Relaxed structures: Fm-3m ZrC(100) on P63mc PbI2(0001) [4H polytype]

5 cells of ZrC(100) on 3 of PbI2(0001), with [001] along [11-20]; the film is strained by +0.9% and −2.9% in the plane and +0.6% along its normal. The learned potential PET-MAD placed the film on the substrate, for up to three pairs of terminations. DFT then relaxed up to 6 Å on each side of the interface, with the rest of the substrate held and the rest of the film rigid, and the same atoms of each slab alone.

The interface (25 C, 24 I, 12 Pb and 25 Zr atoms), relaxed in r2SCAN+rVV10:
86
Lattice="4.5697 0 0 -2.2849 11.8724 0 0 0 51.2" pbc="T T F"
I -0.002 2.634 6.811
I 2.283 6.591 6.811
I -0.002 10.549 6.811
Pb 2.284 1.314 8.696
Pb -0.001 5.272 8.696
Pb 2.284 9.229 8.696
I 2.281 3.953 10.573
I -0.004 7.91 10.573
I 2.281 11.868 10.573
I 2.285 1.319 13.902
I 0 5.277 13.902
I 2.285 9.234 13.902
Pb 0 2.638 15.784
Pb 2.285 6.596 15.784
Pb 0 10.553 15.784
I 0 0 17.665
I 2.285 3.958 17.665
I 0 7.915 17.665
I 0 2.638 20.963
I 2.285 6.596 20.963
I 0 10.553 20.963
Pb 2.285 1.319 22.845
Pb 0 5.277 22.845
Pb 2.285 9.234 22.845
I 0 0 24.725
I 2.285 3.958 24.725
I 0 7.915 24.725
I 2.259 1.252 27.933
I 0.144 5.277 27.933
I 2.279 9.224 27.981
Pb -0.017 2.603 29.784
Pb 2.367 6.563 29.81
Pb 0.049 10.535 29.853
I 4.533 0.038 31.727
I 2.244 3.883 31.687
I 0.202 7.876 31.711
C 1.483 0.759 35.016
C 3.768 3.131 35.013
C 1.465 5.515 35.019
C -0.835 7.882 35.036
C 1.464 10.248 35.021
Zr 3.76 0.755 35.059
Zr 1.476 3.136 35.059
Zr -0.818 5.51 35.083
Zr 1.461 7.883 35.074
Zr -0.818 10.254 35.086
C 3.757 0.759 37.333
C 1.472 3.132 37.331
C -0.816 5.506 37.334
C 1.465 7.881 37.341
C -0.817 10.257 37.334
Zr 1.471 0.762 37.372
Zr 3.756 3.129 37.372
Zr 1.469 5.506 37.377
Zr -0.817 7.881 37.381
Zr 1.469 10.258 37.378
C 1.469 0.758 39.721
Zr 3.754 0.758 39.721
Zr 1.469 3.133 39.721
C 3.754 3.133 39.721
Zr -0.816 5.507 39.721
C 1.469 5.507 39.721
C -0.816 7.882 39.721
Zr 1.469 7.882 39.721
Zr -0.816 10.256 39.721
C 1.469 10.256 39.721
Zr 1.468 0.761 42.051
C 3.752 0.756 42.09
C 1.467 3.131 42.09
Zr 3.753 3.135 42.051
C -0.818 5.505 42.09
Zr 1.468 5.51 42.051
Zr -0.817 7.884 42.051
C 1.467 7.88 42.09
C -0.818 10.254 42.09
Zr 1.468 10.259 42.051
C 1.47 0.756 44.435
Zr 3.752 0.757 44.358
Zr 1.467 3.132 44.358
C 3.755 3.13 44.435
Zr -0.817 5.506 44.358
C 1.47 5.505 44.435
C -0.815 7.879 44.435
Zr 1.467 7.881 44.358
Zr -0.817 10.255 44.358
C 1.47 10.254 44.435

The strained slab of Fm-3m ZrC(100) alone (25 C and 25 Zr atoms), relaxed in r2SCAN+rVV10:
50
Lattice="4.5697 0 0 -2.2849 11.8724 0 0 0 23.04" pbc="T T F"
C 1.478 0.755 6.807
C 3.763 3.13 6.807
C 1.478 5.504 6.808
C -0.807 7.879 6.807
C 1.478 10.253 6.807
Zr 3.763 0.757 6.877
Zr 1.478 3.131 6.877
Zr -0.807 5.506 6.877
Zr 1.478 7.881 6.877
Zr -0.807 10.255 6.877
C 3.763 0.757 9.133
C 1.478 3.131 9.133
C -0.807 5.506 9.133
C 1.478 7.88 9.133
C -0.807 10.255 9.133
Zr 1.478 0.757 9.179
Zr 3.763 3.131 9.179
Zr 1.478 5.506 9.179
Zr -0.807 7.88 9.179
Zr 1.478 10.255 9.179
C 1.478 0.757 11.52
Zr 3.763 0.757 11.52
Zr 1.478 3.131 11.52
C 3.763 3.131 11.52
Zr -0.807 5.506 11.52
C 1.478 5.506 11.52
C -0.807 7.881 11.52
Zr 1.478 7.881 11.52
Zr -0.807 10.255 11.52
C 1.478 10.255 11.52
Zr 1.476 0.759 13.85
C 3.76 0.755 13.889
C 1.475 3.129 13.889
Zr 3.761 3.134 13.85
C -0.809 5.504 13.889
Zr 1.476 5.508 13.85
Zr -0.809 7.883 13.85
C 1.475 7.878 13.889
C -0.809 10.253 13.889
Zr 1.476 10.257 13.85
C 1.478 0.754 16.234
Zr 3.761 0.756 16.157
Zr 1.476 3.13 16.157
C 3.763 3.129 16.234
Zr -0.809 5.505 16.157
C 1.478 5.503 16.234
C -0.806 7.878 16.234
Zr 1.476 7.879 16.157
Zr -0.809 10.254 16.157
C 1.478 10.252 16.234
